Relaxed point defects in Ag3NSeO3 (R3c)

Each is one defect in a periodic cell, named by the atoms that it adds and removes. Nearby atoms may have rearranged, and its site needn't be the most stable one. Unless it was free, the lattice is the bulk crystal's, which may come from another functional.

One interstitial S atom (Ag24N8O24SSe8, charge +2), loosely relaxed in r2SCAN:
65
Lattice="0 9.7713 3.8515 8.4622 -4.8857 3.8515 8.4622 4.8857 -3.8515" pbc="T T T"
N 8.552 5.084 -3.076
Se 9.167 5.68 -1.605
N 8.557 9.68 -1.26
N 4.522 2.514 -1.162
N 12.59 2.375 -1.039
O 10.269 4.576 -0.93
Ag 7.957 1.601 -0.301
O 7.567 3.739 -0.203
Ag 5.647 7.791 -0.175
S 6.591 4.791 0.136
O 7.253 6.112 0.105
Ag 11.623 5.835 0.177
Se 8.533 9.697 0.47
N 8.505 -0.245 0.62
Se 4.29 2.347 0.561
Se 12.645 2.492 0.672
O 2.734 1.737 0.786
N 3.771 7.302 0.898
N 12.963 7.329 0.947
O 9.761 8.732 1.103
O 7.098 9.114 1.144
O 8.712 11.262 1.097
O 5.427 1.335 1.249
O 13.018 4.049 1.218
O 13.859 1.541 1.397
O 11.194 2.047 1.395
O 4.26 3.765 1.468
Ag 1.52 3.452 1.678
Ag 15.114 4.487 1.688
Ag 4.795 -0.67 1.89
Ag 5.636 10.588 1.926
Ag 13.39 -0.456 1.955
Ag 9.761 3.573 1.975
Ag 9.194 6.805 2.012
Ag 10.635 11.801 2.008
Se 8.445 -0.069 2.332
Ag 6.199 4.397 2.52
Se 4.079 7.236 2.58
Se 12.905 7.355 2.675
N 8.341 4.972 2.807
O 8.264 1.52 2.872
O 7.162 -0.921 3.027
O 9.864 -0.671 3.036
O 5.627 6.689 2.997
O 11.606 6.422 3.229
O 3.99 8.77 3.275
O 12.611 8.902 3.302
O 2.987 6.239 3.379
O 14.317 6.817 3.407
Ag 1.883 9.306 3.619
Ag 7.708 -2.924 3.721
Ag 7.041 8.146 3.743
Ag 10.512 9.298 3.772
Ag 11.133 0.868 3.871
Ag 6.382 1.943 3.906
Ag 15.785 8.345 4.025
Ag 3.674 4.29 4.063
Ag 11.843 4.444 4.058
Se 8.457 4.972 4.541
O 9.599 3.88 5.145
O 6.978 4.459 5.17
O 8.83 6.46 5.209
Ag 9.016 1.867 5.692
Ag 10.953 7 5.699
Ag 5.526 5.904 5.841

One interstitial S atom (Ag24N8O24SSe8, charge -1, atomic moments summing to 0.8 μB), loosely relaxed in r2SCAN:
65
Lattice="0 9.7713 3.8515 8.4622 -4.8857 3.8515 8.4622 4.8857 -3.8515" pbc="T T T"
N 8.297 5.028 -2.787
N 12.539 2.448 -1.394
N 8.263 9.602 -1.238
Se 8.468 4.97 -1.081
N 4.39 2.879 -0.901
O 10.007 4.502 -0.601
O 7.405 3.875 -0.372
O 8.171 6.468 -0.381
Ag 8.054 1.859 -0.004
Ag 11.45 6.003 0.03
Ag 1.714 -0.157 0.13
Ag 6.081 6.805 0.083
Se 12.544 2.458 0.33
Se 8.337 9.706 0.49
N 8.293 -0.189 0.607
N 4.093 6.959 0.729
Se 4.406 2.649 0.808
O 13.839 1.557 0.929
N 12.896 7.311 0.938
O 11.139 1.837 1.016
O 12.773 3.999 0.987
O 8.609 11.309 0.998
O 9.616 8.819 1.152
O 6.928 9.244 1.241
O 2.907 2.032 1.325
O 5.546 1.597 1.463
O 4.629 4.08 1.629
Ag 10.62 11.794 1.633
Ag 4.761 -0.538 1.666
Ag 1.369 3.436 1.895
Ag 14.74 4.34 1.895
Ag 5.994 11.425 1.912
Ag 9.873 3.349 2.03
Ag 10.889 -2.649 2.119
Ag 13.424 -0.189 2.098
Ag 6.72 4.521 2.068
Ag 9.19 6.881 2.075
Se 8.34 -0.122 2.331
Se 4.009 7.088 2.51
S 3.454 9.789 2.451
Se 12.774 7.245 2.649
N 8.681 4.953 2.854
O 9.8 -0.73 2.952
O 8.258 1.44 2.953
O 2.834 5.902 2.969
O 5.554 6.442 3.048
O 7.118 -1.01 3.054
O 11.645 6.128 3.186
O 4.826 9.8 3.196
O 14.272 6.81 3.298
O 12.385 8.728 3.36
Ag 12.2 4.024 3.714
Ag 6.901 8.086 3.654
Ag 10.3 9.192 3.739
Ag 11.172 0.718 3.793
Ag 6.374 2.02 3.949
Ag 15.535 8.478 3.945
Ag 7.767 -2.858 4.037
Ag 3.605 4.188 3.977
Se 8.558 4.874 4.572
O 7.045 4.363 5.14
O 9.626 3.714 5.15
O 8.848 6.346 5.319
Ag 5.522 5.897 5.55
Ag 8.942 1.73 5.672

One interstitial S atom (Ag24N8O24SSe8, charge +1, atomic moments summing to 0.8 μB), loosely relaxed in r2SCAN:
65
Lattice="0 9.7713 3.8515 8.4622 -4.8857 3.8515 8.4622 4.8857 -3.8515" pbc="T T T"
N 8.506 5.093 -3.044
Se 9.138 5.659 -1.56
N 8.553 9.671 -1.274
N 4.509 2.437 -1.174
N 12.582 2.378 -1.054
O 10.321 4.568 -0.985
Ag 7.955 1.653 -0.216
O 7.743 3.781 -0.163
Ag 5.664 7.705 -0.186
S 6.644 4.774 0.134
Ag 11.634 5.843 0.126
O 7.309 6.134 0.175
Se 4.252 2.332 0.539
Se 8.535 9.698 0.456
N 8.505 -0.236 0.611
Se 12.633 2.501 0.658
O 2.712 1.689 0.784
N 3.775 7.308 0.904
N 12.98 7.318 0.902
O 9.762 8.734 1.092
O 7.1 9.108 1.127
O 8.705 11.259 1.079
O 13.011 4.062 1.199
O 5.405 1.378 1.295
O 13.831 1.548 1.381
O 11.169 2.081 1.371
O 4.168 3.786 1.374
Ag 1.48 3.396 1.667
Ag 15.091 4.494 1.704
Ag 4.795 -0.658 1.878
Ag 13.376 -0.498 1.929
Ag 5.697 10.589 1.939
Ag 9.765 3.634 1.968
Ag 9.156 6.819 2.024
Ag 10.601 11.84 2.015
Se 8.464 -0.072 2.328
Ag 6.151 4.419 2.562
Se 4.064 7.245 2.586
Se 12.908 7.347 2.63
O 8.301 1.516 2.876
N 8.356 4.99 2.872
O 7.174 -0.911 3.021
O 9.878 -0.684 3.024
O 5.611 6.709 3.032
O 11.621 6.399 3.178
O 12.59 8.897 3.228
O 3.951 8.767 3.296
O 2.978 6.226 3.37
O 14.321 6.823 3.368
Ag 7.036 8.159 3.746
Ag 1.837 9.29 3.655
Ag 10.507 9.293 3.746
Ag 7.696 -2.906 3.762
Ag 11.168 0.847 3.868
Ag 6.41 1.954 3.88
Ag 3.677 4.27 4.015
Ag 11.875 4.435 4.037
Ag 15.728 8.364 4.081
Se 8.473 4.977 4.587
O 9.622 3.88 5.181
O 7.012 4.455 5.256
O 8.835 6.459 5.285
Ag 9.022 1.859 5.679
Ag 10.964 6.986 5.663
Ag 5.535 5.906 5.851

One interstitial Cl atom (Ag24ClN8O24Se8, charge -1), loosely relaxed in r2SCAN:
65
Lattice="0 9.7713 3.8515 8.4622 -4.8857 3.8515 8.4622 4.8857 -3.8515" pbc="T T T"
N 8.555 4.702 -3.048
N 12.691 2.45 -1.304
Se 8.64 4.815 -1.335
N 8.323 9.526 -1.017
N 4.622 2.91 -0.935
O 8.378 6.388 -0.76
O 10.136 4.355 -0.721
O 7.483 3.881 -0.549
Ag 11.431 6.013 -0.12
Ag 7.874 1.852 0.037
Ag 6.413 6.862 0.009
Se 12.699 2.469 0.415
Se 4.407 2.662 0.722
N 4.455 7.275 0.745
Se 8.349 9.659 0.704
N 12.634 7.579 0.769
N 8.285 -0.076 0.882
O 14.026 1.634 1.041
O 12.846 4.03 1.03
O 11.307 1.797 1.095
O 2.878 2.03 1.115
O 8.714 11.219 1.242
O 5.497 1.507 1.324
O 9.515 8.649 1.381
O 6.878 9.268 1.407
O 4.567 4.048 1.653
Ag 10.745 11.722 1.79
Ag 4.798 -0.465 1.859
Ag 6.728 4.481 1.855
Ag 9.91 3.209 2.032
Ag 1.397 3.342 2.028
Ag 14.814 4.436 1.974
Ag 5.631 10.99 2.013
Ag 13.572 -0.148 2.109
Ag 9.038 6.659 2.091
Ag 10.649 -2.049 2.308
Se 4.369 7.231 2.473
Se 12.569 7.334 2.472
Se 8.312 0.036 2.595
O 11.419 6.152 2.736
N 8.637 4.701 2.858
O 2.965 6.421 2.957
O 5.729 6.457 3.098
O 14.025 6.781 3.146
O 8.019 1.577 3.172
O 7.275 -1.047 3.341
O 9.844 -0.277 3.292
O 4.344 8.661 3.328
O 12.223 8.751 3.312
Ag 12.216 4.144 3.538
Ag 8.025 -3.13 3.777
Ag 11.365 1.15 3.818
Ag 2.121 9.247 3.848
Ag 10.2 9.314 3.826
Ag 6.03 2.024 3.852
Ag 3.43 4.532 3.909
Ag 15.478 8.238 3.93
Ag 7.089 8.036 3.975
Se 8.327 4.693 4.559
O 6.778 4.143 4.967
O 8.373 6.231 5.206
O 9.342 3.614 5.349
Cl 11.407 5.574 5.514
Ag 5.478 5.745 5.677
Ag 8.758 1.662 5.868

One interstitial Cl atom (Ag24ClN8O24Se8, charge +1), loosely relaxed in r2SCAN:
65
Lattice="0 9.7713 3.8515 8.4622 -4.8857 3.8515 8.4622 4.8857 -3.8515" pbc="T T T"
N 8.544 4.803 -2.931
N 12.621 2.459 -1.307
Se 8.581 4.842 -1.203
N 8.326 9.599 -1.018
N 4.252 2.743 -0.906
O 8.27 6.39 -0.59
O 7.391 3.855 -0.519
O 10.055 4.388 -0.539
Ag 11.466 6.066 -0.111
Ag 6.253 6.827 0.011
Ag 7.923 1.836 0.056
Se 12.641 2.305 0.411
N 4.284 7.362 0.639
N 12.822 7.683 0.645
Se 8.337 9.706 0.704
Se 4.346 2.632 0.815
N 8.307 -0.117 0.865
O 13.922 1.333 0.931
O 11.221 1.718 1.09
O 12.929 3.808 1.131
O 8.678 11.276 1.235
O 5.506 1.524 1.338
O 2.872 2.021 1.381
O 9.542 8.723 1.362
O 6.877 9.308 1.424
O 4.657 4.097 1.553
Ag 10.691 11.741 1.801
Ag 4.8 -0.476 1.891
Ag 14.936 4.243 1.917
Ag 9.821 3.222 2.021
Ag 6.783 4.545 1.998
Ag 13.436 -0.398 2.063
Ag 1.34 3.368 2.097
Ag 9.078 6.769 2.142
Ag 5.683 11.071 2.053
O 11.705 5.98 2.301
Se 12.755 7.332 2.343
Ag 10.546 -2.467 2.424
Se 4.218 7.345 2.404
Se 8.366 -0.04 2.582
N 8.717 4.845 2.949
O 2.89 6.418 2.869
O 5.634 6.636 2.981
O 14.191 6.805 3.037
O 8.241 1.523 3.185
O 7.215 -1.012 3.316
O 9.867 -0.528 3.252
Ag 12.274 4.178 3.335
O 12.207 8.586 3.304
O 4.103 8.77 3.27
Ag 11.348 0.984 3.804
Ag 6.281 2.193 3.809
Ag 3.458 4.595 3.888
Ag 7 8.109 3.93
Ag 10.195 9.098 3.86
Ag 2.032 9.293 3.911
Ag 7.875 -3.038 4.011
Ag 15.551 8.272 3.979
Se 8.451 4.84 4.66
O 6.871 4.353 5.031
Cl 11.578 5.61 5.045
O 8.585 6.36 5.385
O 9.413 3.728 5.462
Ag 5.498 5.891 5.601
Ag 8.772 1.74 5.862

One interstitial Cl atom (Ag24ClN8O24Se8, atomic moments summing to 0.9 μB), loosely relaxed in r2SCAN:
65
Lattice="0 9.7713 3.8515 8.4622 -4.8857 3.8515 8.4622 4.8857 -3.8515" pbc="T T T"
N 8.564 4.721 -3.056
N 12.71 2.45 -1.28
Se 8.608 4.806 -1.334
N 8.321 9.55 -0.994
N 4.426 2.856 -0.944
O 10.081 4.329 -0.681
O 8.334 6.369 -0.744
O 7.414 3.855 -0.615
Ag 11.426 5.972 -0.097
Ag 7.902 1.857 0.046
Ag 6.368 6.866 0.002
Se 12.708 2.42 0.44
N 4.42 7.344 0.728
N 12.654 7.587 0.723
Se 8.356 9.695 0.727
Se 4.358 2.653 0.758
N 8.306 -0.073 0.887
O 14.021 1.553 1.053
O 11.305 1.765 1.111
O 12.873 3.968 1.092
O 2.855 2.022 1.206
O 8.736 11.257 1.246
O 5.499 1.536 1.314
O 9.53 8.684 1.39
O 6.89 9.318 1.45
O 4.583 4.077 1.604
Ag 6.75 4.5 1.848
Ag 10.766 11.738 1.809
Ag 4.832 -0.463 1.889
Ag 9.903 3.212 2.012
Ag 14.852 4.398 1.971
Ag 5.641 11.039 2.024
Ag 13.537 -0.232 2.108
Ag 1.365 3.336 2.09
Ag 9.056 6.697 2.093
Ag 10.58 -2.195 2.386
Se 12.61 7.326 2.429
Se 4.351 7.285 2.472
Se 8.34 0.025 2.603
O 11.485 6.095 2.637
N 8.664 4.74 2.846
O 2.967 6.444 2.947
O 5.724 6.513 3.06
O 14.066 6.783 3.104
O 8.071 1.565 3.193
O 7.283 -1.043 3.344
O 9.876 -0.331 3.278
O 4.306 8.715 3.331
O 12.215 8.702 3.309
Ag 12.242 4.187 3.509
Ag 7.984 -3.114 3.824
Ag 11.372 1.135 3.826
Ag 6.071 2.053 3.835
Ag 2.109 9.269 3.833
Ag 3.433 4.551 3.899
Ag 15.501 8.245 3.909
Ag 10.207 9.238 3.863
Ag 7.094 8.055 3.968
Se 8.342 4.716 4.546
O 6.777 4.175 4.911
O 8.394 6.246 5.229
O 9.338 3.63 5.346
Cl 11.426 5.562 5.391
Ag 5.492 5.763 5.661
Ag 8.764 1.675 5.87

One interstitial P atom (Ag24N8O24PSe8, charge -3), loosely relaxed in r2SCAN:
65
Lattice="0 9.7713 3.8515 8.4622 -4.8857 3.8515 8.4622 4.8857 -3.8515" pbc="T T T"
N 8.184 4.935 -3.236
Se 8.129 4.588 -1.405
N 12.81 2.323 -1.137
N 8.471 9.657 -1.088
O 9.766 4.119 -1.026
O 8.186 6.222 -0.783
Ag 11.106 5.628 -0.173
Ag 6.31 6.882 0.014
O 7.231 3.787 0.218
Ag 3.1 5.751 0.256
Ag 7.806 1.853 0.583
Se 12.712 2.32 0.59
N 12.579 7.059 0.606
Se 8.361 9.528 0.66
Se 4.283 2.455 0.814
N 8.533 -0.131 0.934
N 4.455 7.298 0.953
O 9.797 8.637 1.14
O 11.225 1.795 1.166
O 8.91 11.102 1.173
O 13.859 1.335 1.331
O 12.975 3.846 1.257
O 2.806 1.83 1.419
Ag 13.322 -0.748 1.45
Ag 9.908 3.522 1.634
O 4.301 3.952 1.612
O 5.412 1.451 1.681
Ag 10.877 11.628 1.833
Ag 9.187 6.736 1.885
Ag 6.948 12.134 1.899
Ag 1.279 3.219 2.033
Ag 14.984 4.341 2
Ag 6.474 4.796 1.951
Ag 4.867 -0.585 2.064
Ag 0.787 6.676 2.105
O 5.908 10.114 2.15
P 4.484 10.582 2.112
Se 12.648 7.088 2.307
Se 8.663 -0.013 2.658
N 8.652 4.877 2.709
Se 4.421 7.394 2.742
O 14.185 6.691 2.888
O 12.325 8.652 2.896
O 11.54 6 2.98
O 3.134 6.317 3.131
O 3.667 9.905 3.196
O 10.115 -0.611 3.27
O 8.531 1.543 3.252
O 5.832 6.492 3.288
Ag 15.551 8.425 3.321
O 7.371 -0.84 3.363
Ag 10.308 9.239 3.616
Ag 6.287 2.041 3.8
Ag 1.66 9.82 3.794
Ag 7.825 -2.867 3.913
Ag 12.288 4.232 3.941
Ag 3.484 4.252 3.866
Ag 7.176 8.109 4.031
Se 8.581 4.746 4.404
O 7.09 4.035 4.846
O 9.769 3.783 5.13
O 8.444 6.23 5.235
N 12.527 7.107 5.519
Ag 5.584 5.629 5.65
Ag 10.395 7.133 5.63

One interstitial P atom (Ag24N8O24PSe8, charge -1), loosely relaxed in r2SCAN:
65
Lattice="0 9.7713 3.8515 8.4622 -4.8857 3.8515 8.4622 4.8857 -3.8515" pbc="T T T"
N 8.078 4.976 -2.919
Se 8.315 4.845 -1.223
N 12.765 2.358 -1.109
N 8.497 9.709 -1.105
O 9.768 4.132 -0.772
O 7.095 3.922 -0.502
O 8.247 6.35 -0.473
Ag 11.304 5.573 -0.073
Ag 1.493 0.094 0.019
Ag 6.237 6.891 0.149
Ag 3.018 5.694 0.281
Ag 7.769 2.001 0.404
Se 12.689 2.313 0.617
N 12.732 7.063 0.621
Se 8.392 9.554 0.649
N 8.525 -0.005 0.806
Se 4.263 2.396 0.753
N 4.343 7.263 0.975
O 9.836 8.687 1.12
O 11.187 1.831 1.195
O 8.872 11.16 1.179
O 13.802 1.265 1.325
O 13.013 3.812 1.321
O 4.536 3.941 1.429
Ag 13.213 -0.796 1.467
O 5.463 1.424 1.537
O 2.823 1.896 1.549
Ag 6.753 11.892 1.639
Ag 10.874 11.628 1.811
Ag 9.919 3.415 1.945
Ag 1.406 3.417 1.997
Ag 15.03 4.325 1.992
Ag 6.57 4.47 2.011
Ag 9.262 6.8 2.006
Ag 4.934 -0.592 2.069
P 4.399 10.424 2.139
Se 12.743 7.091 2.333
O 5.785 9.873 2.32
Se 8.651 -0.018 2.53
N 8.607 4.895 2.742
Se 4.384 7.324 2.783
O 11.604 5.99 2.936
O 14.26 6.692 2.949
O 12.374 8.642 2.914
O 10.092 -0.646 3.14
O 3.421 9.827 3.129
O 7.368 -0.9 3.19
O 8.499 1.516 3.197
O 3.154 6.177 3.165
O 5.865 6.494 3.207
Ag 15.547 8.575 3.364
Ag 10.327 9.295 3.542
Ag 6.349 1.916 3.799
Ag 3.661 4.171 3.812
Ag 12.291 4.199 3.919
Ag 7.189 8.196 3.876
Ag 7.718 -2.796 4.11
Se 8.496 4.787 4.45
O 7.016 4.099 4.922
O 9.703 3.856 5.154
O 8.465 6.28 5.234
Ag 10.475 7.153 5.441
N 12.62 6.991 5.532
Ag 5.531 5.743 5.6
Ag 9.226 1.842 5.929

One interstitial P atom (Ag24N8O24PSe8, charge -2, atomic moments summing to 0.9 μB), loosely relaxed in r2SCAN:
65
Lattice="0 9.7713 3.8515 8.4622 -4.8857 3.8515 8.4622 4.8857 -3.8515" pbc="T T T"
N 8.193 4.907 -3.189
Se 8.187 4.614 -1.381
N 12.795 2.322 -1.132
N 8.488 9.678 -1.093
O 9.803 4.142 -0.995
O 8.198 6.238 -0.774
Ag 11.144 5.65 -0.167
Ag 6.314 6.871 0.025
O 7.189 3.813 0.19
Ag 3.098 5.742 0.26
Ag 7.828 1.881 0.567
Se 12.714 2.318 0.594
N 12.597 7.077 0.601
Se 8.355 9.546 0.655
Se 4.305 2.455 0.797
N 8.531 -0.103 0.921
N 4.465 7.288 0.95
O 9.785 8.651 1.146
O 11.226 1.809 1.186
O 8.88 11.126 1.177
O 13.853 1.308 1.318
O 13.001 3.834 1.27
Ag 13.253 -0.748 1.432
O 2.806 1.875 1.394
O 5.416 1.429 1.648
O 4.396 3.953 1.609
Ag 9.936 3.495 1.734
Ag 10.86 11.632 1.835
Ag 9.192 6.752 1.914
Ag 6.921 12.159 1.92
Ag 1.324 3.284 2.024
Ag 15.012 4.342 1.988
Ag 6.477 4.736 1.987
Ag 4.867 -0.593 2.068
Ag 0.804 6.702 2.103
P 4.468 10.578 2.102
O 5.897 10.128 2.165
Se 12.655 7.093 2.306
Se 8.666 -0.031 2.647
N 8.624 4.873 2.698
Se 4.447 7.387 2.745
O 14.193 6.709 2.893
O 12.314 8.651 2.894
O 11.559 5.988 2.971
O 3.145 6.332 3.133
O 3.627 9.875 3.15
O 10.125 -0.621 3.244
O 7.387 -0.894 3.331
O 8.503 1.514 3.268
O 5.851 6.477 3.293
Ag 15.538 8.43 3.352
Ag 10.298 9.256 3.602
Ag 6.282 1.931 3.826
Ag 1.653 9.795 3.795
Ag 12.322 4.223 3.923
Ag 3.475 4.264 3.865
Ag 7.79 -2.887 3.975
Ag 7.173 8.144 4.004
Se 8.524 4.737 4.395
O 7.054 4.015 4.849
O 9.748 3.824 5.097
O 8.418 6.222 5.203
N 12.502 7.111 5.54
Ag 5.557 5.632 5.646
Ag 10.373 7.105 5.555

One interstitial Co atom (Ag24CoN8O24Se8, charge +3, atomic moments summing to 1.9 μB), loosely relaxed in r2SCAN:
65
Lattice="0 9.7713 3.8515 8.4622 -4.8857 3.8515 8.4622 4.8857 -3.8515" pbc="T T T"
N 8.411 4.819 -2.896
Se 8.384 4.756 -1.15
N 12.617 2.569 -1.119
N 8.458 9.604 -1.056
O 7.209 3.718 -0.546
O 9.868 4.293 -0.504
O 8.075 6.3 -0.543
Ag 11.34 5.886 -0.136
Ag 7.914 1.717 0.038
Ag 6.116 6.862 0.116
Ag 16.045 1.893 0.396
N 12.759 7.41 0.503
Se 12.642 2.502 0.608
Se 4.425 2.581 0.58
Se 8.479 9.671 0.678
N 8.589 -0.184 0.83
N 4.201 7.467 0.798
O 11.218 1.869 1.233
O 2.921 1.964 1.22
O 5.544 1.522 1.312
O 13.853 1.511 1.277
O 12.906 4.021 1.296
O 9.673 8.689 1.342
O 8.73 11.231 1.273
O 4.556 4.05 1.442
O 7.019 9.158 1.364
Ag 13.286 -0.562 1.608
Ag 5.54 10.704 1.621
Ag 8.964 6.7 1.935
Ag 4.85 -0.431 1.962
Ag 9.776 3.313 1.992
Ag 14.962 4.411 1.996
Ag 10.7 11.732 2.012
Ag 1.417 3.29 2.084
Ag 6.501 4.546 2.163
Se 12.824 7.493 2.207
Se 4.154 7.479 2.54
Se 8.582 -0.084 2.569
N 8.492 4.797 2.826
O 12.485 9.011 2.84
O 11.572 6.445 2.9
O 14.246 6.889 2.858
O 8.35 1.487 3.135
Ag 10.071 -2.965 3.231
O 10.071 -0.562 3.213
O 2.92 6.509 3.153
O 5.596 6.872 3.176
O 3.894 9.008 3.193
O 7.371 -1.027 3.258
Ag 12.129 4.373 3.618
Ag 6.285 1.978 3.67
Ag 3.555 4.474 3.695
Ag 10.53 9.332 3.828
Ag 11.39 1.024 3.912
Ag 15.617 8.224 3.903
Ag 7.099 8.254 3.921
Ag 1.874 9.087 4.07
Se 8.625 4.847 4.548
Co 11.17 6.81 4.708
O 9.317 6.384 4.981
O 9.69 3.726 5.182
O 7.191 4.722 5.393
N 12.557 7.277 5.5
Ag 9.001 1.742 5.807
Ag 5.683 6.209 5.753

One interstitial Co atom (Ag24CoN8O24Se8, charge +1, atomic moments summing to 3.8 μB), loosely relaxed in r2SCAN:
65
Lattice="0 9.7713 3.8515 8.4622 -4.8857 3.8515 8.4622 4.8857 -3.8515" pbc="T T T"
N 8.437 4.794 -3.092
Se 8.568 4.877 -1.365
N 8.4 9.724 -1.257
N 12.605 2.397 -1.09
N 4.968 2.513 -1.028
O 10.086 4.405 -0.817
O 8.278 6.429 -0.776
O 7.477 3.87 -0.575
Ag 11.484 5.947 -0.288
Ag 6.272 6.855 0.014
Ag 8.167 1.926 0.054
Se 8.449 9.683 0.469
Se 4.446 2.461 0.62
Se 12.608 2.501 0.629
N 12.795 7.395 0.568
N 8.456 -0.051 0.819
N 4.302 7.249 0.786
O 2.843 1.99 0.874
O 9.716 8.722 1.029
O 7.052 9.005 1.119
O 8.628 11.208 1.168
O 13.904 1.619 1.277
O 11.201 1.877 1.32
O 4.606 3.982 1.292
O 12.79 4.053 1.28
O 5.447 1.374 1.413
Ag 1.378 3.38 1.841
Ag 4.798 -0.648 1.916
Ag 6.633 4.553 1.897
Ag 14.837 4.551 1.907
Ag 10.643 11.723 1.932
Ag 9.832 3.413 2.027
Ag 9.092 6.867 1.975
Ag 13.62 -0.333 2.114
Se 12.264 7.288 2.208
Ag 10.276 -2.878 2.544
Se 8.493 -0.035 2.548
Se 4.245 7.318 2.509
Ag 6.066 10.306 2.608
O 12.154 8.933 2.731
N 8.567 4.959 2.767
O 4.002 8.892 3.091
O 7.283 -0.998 3.198
O 9.976 -0.594 3.158
O 8.324 1.506 3.196
O 2.965 6.434 3.163
O 5.652 6.741 3.242
O 13.779 6.937 3.332
Ag 3.655 4.428 3.719
Ag 15.396 8.348 3.789
Ag 1.918 9.162 3.809
Ag 10.341 9.342 3.765
Ag 7.737 -3.034 3.924
Ag 11.375 0.917 3.888
Ag 6.322 2.027 3.91
Ag 11.853 4.257 3.941
Ag 7.133 8.145 4.008
Se 8.371 4.885 4.49
O 11.322 6.29 4.544
O 6.905 4.204 4.977
Co 12.901 6.88 4.976
O 9.568 3.927 5.206
O 8.369 6.401 5.191
Ag 8.964 1.908 5.772
Ag 5.423 5.655 5.854

One interstitial Co atom (Ag24CoN8O24Se8, charge -1, atomic moments summing to 1.9 μB), loosely relaxed in r2SCAN:
65
Lattice="0 9.7713 3.8515 8.4622 -4.8857 3.8515 8.4622 4.8857 -3.8515" pbc="T T T"
N 8.374 4.774 -3.21
Se 8.464 4.757 -1.485
N 4.054 2.518 -1.369
N 12.839 2.528 -1.115
N 8.424 9.665 -0.959
O 9.952 4.222 -0.906
O 8.294 6.313 -0.853
O 7.279 3.792 -0.769
Ag 11.269 5.829 -0.12
Ag 6.398 6.762 0.042
Ag 7.942 1.921 0.147
Se 4.26 2.236 0.511
Se 12.726 2.497 0.594
N 12.571 7.358 0.633
Se 8.486 9.689 0.764
N 8.492 -0.021 0.906
O 4.577 3.873 0.876
N 4.513 7.026 0.871
O 11.262 1.868 1.171
O 13.919 1.506 1.269
O 2.767 1.999 1.29
O 5.557 1.546 1.403
O 12.875 3.998 1.354
O 9.635 8.634 1.405
O 8.882 11.224 1.35
O 7.009 9.345 1.478
Ag 6.18 11.545 1.641
Ag 13.155 -0.509 1.693
Ag 10.984 11.773 1.74
Ag 9.893 3.352 1.936
Ag 6.434 4.45 1.902
Co 3.72 10.651 1.876
Ag 4.965 -0.464 1.98
Ag 1.406 3.458 2.045
Ag 9.066 6.652 1.984
Ag 10.121 -2.48 2.116
Ag 14.854 4.569 2.162
Se 12.417 7.275 2.39
Se 8.456 0.051 2.635
Se 4.392 7.383 2.609
N 8.491 4.744 2.699
O 14.048 6.858 2.898
O 12.392 8.936 2.986
O 3.094 6.318 3.101
O 7.285 -0.952 3.31
O 9.926 -0.471 3.305
O 8.191 1.574 3.264
O 5.779 6.595 3.298
Ag 15.404 8.42 3.517
O 4.038 10.126 3.546
Ag 3.695 4.347 3.657
Ag 6.084 1.975 3.84
Ag 1.969 9.52 3.804
Ag 7.757 -2.993 3.894
Ag 12.152 3.911 3.899
Ag 7.14 8.234 3.932
Ag 10.446 9.396 3.87
Ag 11.468 0.831 4.042
O 11.325 5.819 4.226
Se 8.394 4.721 4.431
O 6.917 4.078 4.918
O 8.361 6.263 5.104
O 9.562 3.79 5.211
Ag 5.424 5.683 5.654
Ag 9.118 1.785 5.939

One interstitial Co atom (Ag24CoN8O24Se8, charge -3, atomic moments summing to 3.6 μB), loosely relaxed in r2SCAN:
65
Lattice="0 9.7713 3.8515 8.4622 -4.8857 3.8515 8.4622 4.8857 -3.8515" pbc="T T T"
N 8.103 4.814 -2.869
N 8.53 9.747 -1.357
Se 8.337 4.689 -1.159
N 12.69 2.338 -1.106
O 9.867 4.143 -0.676
Co 4.049 0.943 -0.483
O 7.215 3.68 -0.44
O 8.188 6.221 -0.449
Ag 6.801 1.323 -0.021
Ag 11.381 5.659 0.007
Ag 6.102 6.823 -0.02
Ag 1.52 0.56 0.098
Se 8.663 9.634 0.354
N 8.545 -0.026 0.582
Se 12.634 2.334 0.597
O 3.479 -0.283 0.674
N 12.794 7.236 0.781
N 4.166 7.292 0.756
O 4.503 4.31 0.875
O 9.929 8.687 0.947
O 7.292 8.905 1.034
Se 4.221 2.658 1.132
O 8.801 11.149 1.087
O 12.955 3.897 1.183
O 11.153 1.879 1.261
O 13.806 1.362 1.357
Ag 0.951 3.097 1.381
Ag 5.741 10.413 1.398
Ag 5.262 -0.606 1.811
Ag 15.02 4.312 1.796
Ag 10.811 11.773 1.757
Ag 13.398 -0.74 1.882
Ag 9.811 3.502 1.925
Ag 9.248 6.806 1.9
O 5.641 2.235 1.964
Ag 6.471 4.723 1.959
N 4.397 11.894 2.081
Se 8.533 0.015 2.303
O 2.958 2.644 2.279
Se 12.755 7.232 2.471
Se 4.115 7.489 2.52
N 8.513 4.978 2.804
O 7.217 -0.847 2.98
O 9.922 -0.654 3.014
O 8.434 1.566 2.96
O 3.002 6.274 3.067
O 11.528 6.26 3.126
O 14.237 6.609 3.052
O 5.611 6.757 3.088
O 12.543 8.767 3.148
Ag 7.147 8.221 3.629
Ag 10.494 9.379 3.629
Ag 7.415 -3.024 3.846
Ag 11.275 0.941 3.82
Ag 12.042 4.258 3.792
Ag 3.797 4.373 3.848
Ag 15.598 8.063 3.925
Ag 6.548 2.025 4.164
Se 8.465 4.96 4.517
O 7.012 4.319 5.114
O 8.569 6.507 5.191
O 9.669 4.033 5.255
Ag 10.749 7.024 5.562
Ag 9.189 1.936 5.713
Ag 5.512 5.812 5.666
